Relaxed structures: F-43m CuBr(111)B on P63mc ZnS(0001)A [4H polytype]

4 cells of CuBr(111)B on 4 of ZnS(0001)A, with [1-10] along [11-20]; the film is strained by −4.5% and −4.5% in the plane and +4.9% along its normal. The learned potential PET-MAD placed the film on the substrate, for up to three pairs of terminations. DFT then relaxed up to 6 Å on each side of the interface, with the rest of the substrate held and the rest of the film rigid, and the same atoms of each slab alone.

The interface (28 Br, 28 Cu, 32 S and 32 Zn atoms), relaxed in r2SCAN+rVV10:
120
Lattice="7.5918 0 0 -3.7959 6.5747 0 0 0 64" pbc="T T F"
S 3.794 2.159 7.523
S -1.864 5.505 7.525
S 1.863 5.505 7.525
Zn 3.795 0.009 8.402
Zn 2.279 3.515 8.458
Zn 5.309 3.516 8.456
Zn 3.794 6.139 8.457
S -0.002 0.02 10.721
S 3.795 0.003 10.748
S -1.886 3.282 10.721
S 1.881 3.282 10.72
Zn 1.915 1.089 11.506
Zn 5.675 1.089 11.505
Zn -0.002 4.406 11.505
Zn 3.793 4.387 11.518
S 1.898 1.096 13.838
S 5.694 1.096 13.838
S 0 4.383 13.838
S 3.796 4.383 13.838
Zn 0 0 14.617
Zn 3.796 0 14.617
Zn -1.898 3.287 14.617
Zn 1.898 3.287 14.617
S 0 0 16.941
S 3.796 0 16.941
S -1.898 3.287 16.941
S 1.898 3.287 16.941
Zn 0 2.192 17.72
Zn 3.796 2.192 17.72
Zn -1.898 5.479 17.72
Zn 1.898 5.479 17.72
S 0 2.192 20.05
S 3.796 2.192 20.05
S -1.898 5.479 20.05
S 1.898 5.479 20.05
Zn 0 0 20.83
Zn 3.796 0 20.83
Zn -1.898 3.287 20.83
Zn 1.898 3.287 20.83
S 0 0 23.153
S 3.796 0 23.153
S -1.898 3.287 23.153
S 1.898 3.287 23.153
Zn 1.898 1.096 23.932
Zn 5.694 1.096 23.932
Zn 0 4.383 23.932
Zn 3.796 4.383 23.932
S 1.897 1.095 26.259
S 5.689 1.095 26.26
S -0.003 4.386 26.26
S 3.794 4.384 26.255
Zn 3.793 0.001 27.042
Zn 7.589 0 27.036
Zn 1.896 3.288 27.035
Zn 5.691 3.288 27.036
S -0.004 0.013 29.353
S 3.792 0.001 29.378
S -1.888 3.278 29.354
S 1.881 3.279 29.352
Zn 3.792 2.211 30.069
Zn -1.918 5.468 30.067
Zn 1.91 5.469 30.065
Zn -0.003 2.19 30.242
S 0 2.179 32.468
Br 3.786 2.243 32.553
Br -1.939 5.455 32.552
Br 1.919 5.458 32.551
Cu 3.785 0.013 33.493
Cu -0.014 0.268 33.469
Cu -1.651 3.143 33.466
Cu 1.635 3.154 33.482
Br 5.67 3.293 35.849
Br 3.774 0.006 35.883
Br 1.892 3.304 35.861
Br 3.777 6.57 35.855
Cu 1.856 1.117 36.879
Cu 5.693 1.11 36.88
Cu -0.023 4.365 36.879
Cu 3.79 4.39 36.89
Br 1.873 1.106 39.268
Br 5.669 1.106 39.268
Br -0.024 4.393 39.268
Br 3.771 4.393 39.268
Cu -0.023 2.2 40.285
Cu 3.773 2.2 40.285
Cu -1.921 5.488 40.285
Cu 1.875 5.488 40.285
Br -0.024 2.202 42.675
Br 3.771 2.202 42.675
Br -1.922 5.489 42.675
Br 1.873 5.489 42.675
Cu 3.773 0.009 43.692
Cu 7.569 0.009 43.692
Cu 1.875 3.296 43.692
Cu 5.671 3.296 43.692
Br 3.771 0.01 46.082
Br 7.567 0.01 46.082
Br 1.873 3.298 46.082
Br 5.669 3.298 46.082
Cu 1.875 1.104 47.099
Cu 5.671 1.104 47.099
Cu -0.023 4.392 47.099
Cu 3.773 4.392 47.099
Br 1.873 1.106 49.489
Br 5.669 1.106 49.489
Br -0.024 4.393 49.489
Br 3.771 4.393 49.489
Cu 0.024 2.172 50.673
Cu 3.715 2.171 50.66
Cu 1.869 5.489 50.683
Cu -1.924 5.557 50.658
Cu 3.716 0.038 52.181
Cu 1.92 3.284 52.164
Cu 3.806 6.544 52.169
Br 3.903 2.249 53.029
Br -1.9 5.336 53.027
Br -0.026 2.199 53.068
Br 1.859 5.493 53.114
Cu -1.734 3.172 54.406
Br 5.184 3.552 56.487

The strained slab of F-43m CuBr(111)B alone (28 Br and 28 Cu atoms), relaxed in r2SCAN+rVV10:
56
Lattice="7.5918 0 0 -3.7959 6.5747 0 0 0 38.4" pbc="T T F"
Br 0.356 0.742 7.203
Br 4.909 3.137 7.228
Br 0.542 5.886 7.247
Cu 5.766 1.054 8.235
Cu 2.458 0.259 8.28
Cu -0.942 4.287 8.307
Cu 4.25 5.218 8.26
Br 3.71 4.487 10.55
Br 2.058 1.069 10.57
Br -0.064 4.216 10.592
Br 5.694 1.08 10.652
Cu 0.104 2.006 11.589
Cu 3.865 2.329 11.586
Cu -1.907 5.444 11.569
Cu 1.742 5.454 11.586
Br -0.007 2.17 13.978
Br 3.788 2.17 13.978
Br -1.905 5.457 13.978
Br 1.891 5.457 13.978
Cu 1.893 3.264 14.995
Cu 5.688 3.264 14.995
Cu -0.005 6.551 14.995
Cu 3.79 6.551 14.995
Br 1.891 3.265 17.385
Br 5.687 3.265 17.385
Br -0.007 6.553 17.385
Br 3.789 6.553 17.385
Cu 1.893 1.072 18.402
Cu 5.688 1.072 18.402
Cu -0.006 4.36 18.402
Cu 3.79 4.36 18.402
Br 1.891 1.074 20.792
Br 5.687 1.074 20.792
Br -0.007 4.361 20.792
Br 3.789 4.361 20.792
Cu -0.006 2.168 21.809
Cu 3.79 2.168 21.809
Cu -1.903 5.455 21.809
Cu 1.893 5.455 21.809
Br -0.007 2.17 24.2
Br 3.788 2.17 24.2
Br -1.905 5.457 24.2
Br 1.891 5.457 24.2
Cu 3.787 0.046 25.368
Cu 1.94 3.235 25.383
Cu 5.63 3.234 25.371
Cu 3.784 6.553 25.393
Cu 1.925 1.033 26.879
Cu 5.631 1.101 26.891
Cu 3.835 4.348 26.875
Br -1.773 3.313 27.738
Br 0.015 6.4 27.737
Br 1.889 3.263 27.778
Br 3.775 6.557 27.824
Cu 0.181 4.236 29.116
Br -0.492 4.616 31.197

The interface (28 Br, 28 Cu, 32 S and 32 Zn atoms), relaxed in r2SCAN+rVV10:
120
Lattice="7.5918 0 0 -3.7959 6.5747 0 0 0 64" pbc="T T F"
S -1.9 3.336 7.517
S -3.764 6.56 7.516
S -0.039 6.561 7.518
Zn -0.384 1.977 8.446
Zn 4.178 1.977 8.447
Zn -1.901 5.486 8.404
Zn 1.894 5.923 8.448
S 0.001 2.197 10.717
S 3.793 2.196 10.718
S 1.897 5.48 10.719
S -1.899 5.483 10.759
Zn -1.899 3.304 11.51
Zn 1.897 3.291 11.495
Zn -3.784 6.572 11.51
Zn -0.013 6.571 11.51
S 0 0 13.834
S 3.796 0 13.834
S -1.898 3.287 13.834
S 1.898 3.287 13.834
Zn 1.898 1.096 14.613
Zn 5.694 1.096 14.613
Zn 0 4.383 14.613
Zn 3.796 4.383 14.613
S 1.898 1.096 16.944
S 5.694 1.096 16.944
S 0 4.383 16.944
S 3.796 4.383 16.944
Zn 0 0 17.723
Zn 3.796 0 17.723
Zn -1.898 3.287 17.723
Zn 1.898 3.287 17.723
S 0 0 20.046
S 3.796 0 20.046
S -1.898 3.287 20.046
S 1.898 3.287 20.046
Zn 0 2.192 20.825
Zn 3.796 2.192 20.825
Zn -1.898 5.479 20.825
Zn 1.898 5.479 20.825
S 0 2.192 23.156
S 3.796 2.192 23.156
S -1.898 5.479 23.156
S 1.898 5.479 23.156
Zn 0 0 23.936
Zn 3.796 0 23.936
Zn -1.898 3.287 23.936
Zn 1.898 3.287 23.936
S 1.898 3.282 26.253
S 5.694 3.281 26.258
S 0.002 6.57 26.257
S 3.795 6.57 26.258
Zn 1.899 1.092 27.037
Zn 5.694 1.09 27.042
Zn 0.002 4.377 27.038
Zn 3.795 4.376 27.038
S 1.899 1.102 29.36
S 5.695 1.087 29.384
S 0.016 4.366 29.36
S 3.783 4.366 29.36
Zn -1.897 3.297 30.075
Zn -3.779 6.556 30.074
Zn -0.016 6.556 30.075
Zn 1.9 3.277 30.252
S 1.903 3.271 32.478
Br -1.887 3.312 32.559
Br -3.76 6.533 32.558
Br -0.04 6.542 32.559
Cu 5.695 1.077 33.5
Cu 1.884 1.363 33.484
Cu 0.256 4.238 33.478
Cu 3.565 4.215 33.478
Br 1.896 1.062 35.864
Br 5.692 1.076 35.889
Br -0.008 4.367 35.861
Br 3.804 4.368 35.862
Cu 0.018 2.182 36.887
Cu 3.773 2.183 36.886
Cu 1.897 5.435 36.887
Cu -1.898 5.453 36.897
Br -0.003 2.171 39.276
Br 3.793 2.171 39.276
Br -1.901 5.459 39.276
Br 1.895 5.459 39.276
Cu 1.897 3.265 40.292
Cu 5.693 3.265 40.292
Cu -0.001 6.553 40.292
Cu 3.795 6.553 40.292
Br 1.895 3.267 42.683
Br 5.691 3.267 42.683
Br -0.003 6.554 42.683
Br 3.793 6.554 42.683
Cu 1.897 1.074 43.699
Cu 5.693 1.074 43.699
Cu -0.001 4.361 43.699
Cu 3.795 4.361 43.699
Br 1.895 1.075 46.09
Br 5.691 1.075 46.09
Br -0.003 4.363 46.09
Br 3.793 4.363 46.09
Cu -0.001 2.17 47.106
Cu 3.795 2.17 47.106
Cu -1.899 5.457 47.106
Cu 1.897 5.457 47.106
Br -0.003 2.171 49.497
Br 3.793 2.171 49.497
Br -1.901 5.459 49.497
Br 1.895 5.459 49.497
Cu 3.791 0.048 50.666
Cu 1.944 3.237 50.68
Cu 5.635 3.236 50.668
Cu 3.788 6.554 50.69
Cu 1.93 1.034 52.176
Cu 5.635 1.103 52.188
Cu 3.839 4.349 52.172
Br -1.769 3.315 53.036
Br 0.02 6.402 53.035
Br 1.893 3.264 53.076
Br 3.779 6.558 53.121
Cu 0.185 4.237 54.413
Br -0.488 4.618 56.494

The interface (28 Br, 28 Cu, 32 S and 32 Zn atoms), relaxed in r2SCAN+rVV10:
120
Lattice="7.5918 0 0 -3.7959 6.5747 0 0 0 60.48" pbc="T T F"
S -1.9 3.336 6.644
S -3.764 6.56 6.643
S -0.039 6.561 6.645
Zn -1.901 5.486 7.531
Zn -0.384 1.977 7.573
Zn 4.178 1.977 7.574
Zn 1.894 5.923 7.575
S 0.001 2.197 9.844
S 3.793 2.196 9.845
S 1.897 5.48 9.846
S -1.899 5.483 9.886
Zn -1.899 3.304 10.637
Zn 1.897 3.291 10.622
Zn -3.784 6.572 10.637
Zn -0.013 6.571 10.637
S 0 0 12.961
S 3.796 0 12.961
S -1.898 3.287 12.961
S 1.898 3.287 12.961
Zn 1.898 1.096 13.74
Zn 5.694 1.096 13.74
Zn 0 4.383 13.74
Zn 3.796 4.383 13.74
S 1.898 1.096 16.071
S 5.694 1.096 16.071
S 0 4.383 16.071
S 3.796 4.383 16.071
Zn 0 0 16.85
Zn 3.796 0 16.85
Zn -1.898 3.287 16.85
Zn 1.898 3.287 16.85
S 0 0 19.174
S 3.796 0 19.174
S -1.898 3.287 19.174
S 1.898 3.287 19.174
Zn 0 2.192 19.953
Zn 3.796 2.192 19.953
Zn -1.898 5.479 19.953
Zn 1.898 5.479 19.953
S 0 2.192 22.283
S 3.796 2.192 22.283
S -1.898 5.479 22.283
S 1.898 5.479 22.283
Zn 0 0 23.063
Zn 3.796 0 23.063
Zn -1.898 3.287 23.063
Zn 1.898 3.287 23.063
S -0.002 0.032 25.349
S -1.85 3.301 25.401
S 1.845 3.302 25.401
S -0.002 6.506 25.407
Zn 3.793 4.383 26.008
Zn 1.933 1.099 26.117
Zn 5.656 1.098 26.117
Zn -0.004 4.373 26.441
S 3.791 4.439 28.297
S 1.943 1.076 28.445
S 5.647 1.071 28.446
Zn 0.001 0.042 28.711
S -0.007 4.351 28.88
Zn 2.047 3.238 29.347
Zn 5.528 3.23 29.346
Zn 3.795 0.11 29.595
S 3.787 2.607 30.824
Cu 3.795 0.816 31.985
Br 3.936 5.652 32.91
Cu 3.938 3.293 32.974
Br 0.123 5.54 33.307
Br 6.045 2.229 33.363
Br 1.826 2.28 33.546
Cu 6.037 0.003 34.435
Cu 1.751 0.018 34.471
Cu 0.037 1.87 35.162
Br 3.987 3.155 36.161
Br -1.674 6.385 36.829
Br 1.961 6.356 36.808
Br 0.158 3.299 37.061
Cu 0.124 0.948 37.535
Cu 3.936 1.37 37.72
Cu 2.521 4.009 37.77
Cu -2.192 4.064 37.779
Br 0.159 0.991 40.098
Br 3.955 0.991 40.098
Br -1.739 4.279 40.098
Br 2.057 4.279 40.098
Cu 2.059 2.086 41.115
Cu 5.855 2.086 41.115
Cu 0.161 5.373 41.115
Cu 3.957 5.373 41.115
Br 2.057 2.087 43.505
Br 5.853 2.087 43.505
Br 0.159 5.375 43.505
Br 3.955 5.375 43.505
Cu 0.161 3.181 44.522
Cu 3.957 3.181 44.522
Cu -1.737 6.469 44.522
Cu 2.059 6.469 44.522
Br 0.159 3.183 46.912
Br 3.955 3.183 46.912
Br -1.739 6.47 46.912
Br 2.057 6.47 46.912
Cu 0.161 0.99 47.929
Cu 3.957 0.99 47.929
Cu -1.737 4.277 47.929
Cu 2.059 4.277 47.929
Br 0.172 0.986 50.321
Br 3.936 0.994 50.322
Br -1.747 4.324 50.315
Br 2.05 4.287 50.251
Cu 5.861 2.13 51.456
Cu 2.047 2.204 51.486
Cu 0.248 5.33 51.487
Cu 3.847 5.325 51.498
Cu 0.261 3.244 53.113
Cu 3.817 3.257 53.127
Cu 2.048 6.269 53.146
Br 2.044 1.881 53.831
Br 5.837 2.057 53.845
Br -0.045 5.464 53.83
Br 4.142 5.471 53.842

The strained slab of F-43m CuBr(111)B alone (28 Br and 28 Cu atoms), relaxed in r2SCAN+rVV10:
56
Lattice="7.5918 0 0 -3.7959 6.5747 0 0 0 34.56" pbc="T T F"
Br 1.928 2.025 6.828
Br 5.711 1.923 7.026
Br 3.746 5.355 7.022
Cu -1.756 4.266 7.385
Br 0.243 5.431 7.498
Cu 3.712 3.061 8.019
Cu 1.945 0.086 8.214
Cu 0.278 3.008 8.229
Cu 7.067 0.61 8.556
Br 3.934 3.194 10.429
Br 2.035 6.474 10.544
Br 0.161 3.211 10.627
Br -1.723 6.496 10.618
Cu 0.116 0.98 11.54
Cu 3.992 1.081 11.571
Cu -1.816 4.265 11.555
Cu 2.127 4.289 11.572
Br 0.147 1.011 13.951
Br 3.943 1.011 13.951
Br -1.751 4.298 13.951
Br 2.045 4.298 13.951
Cu 2.046 2.105 14.968
Cu 5.842 2.105 14.968
Cu 0.149 5.393 14.968
Cu 3.945 5.393 14.968
Br 2.045 2.107 17.358
Br 5.84 2.107 17.358
Br 0.147 5.394 17.358
Br 3.943 5.394 17.358
Cu 0.149 3.201 18.375
Cu 3.945 3.201 18.375
Cu -1.749 6.489 18.375
Cu 2.046 6.489 18.375
Br 0.147 3.203 20.765
Br 3.943 3.203 20.765
Br -1.751 6.49 20.765
Br 2.045 6.49 20.765
Cu 0.149 1.01 21.782
Cu 3.945 1.01 21.782
Cu -1.749 4.297 21.782
Cu 2.046 4.297 21.782
Br 2.038 4.307 24.105
Br 0.16 1.006 24.174
Br 3.924 1.013 24.175
Br -1.759 4.344 24.169
Cu 2.034 2.224 25.34
Cu 5.849 2.15 25.31
Cu 0.236 5.349 25.341
Cu 3.835 5.344 25.351
Cu 0.249 3.264 26.966
Cu 3.805 3.276 26.981
Cu 2.035 6.289 26.999
Br 2.031 1.901 27.684
Br 5.825 2.076 27.699
Br -0.057 5.484 27.683
Br 4.13 5.491 27.696
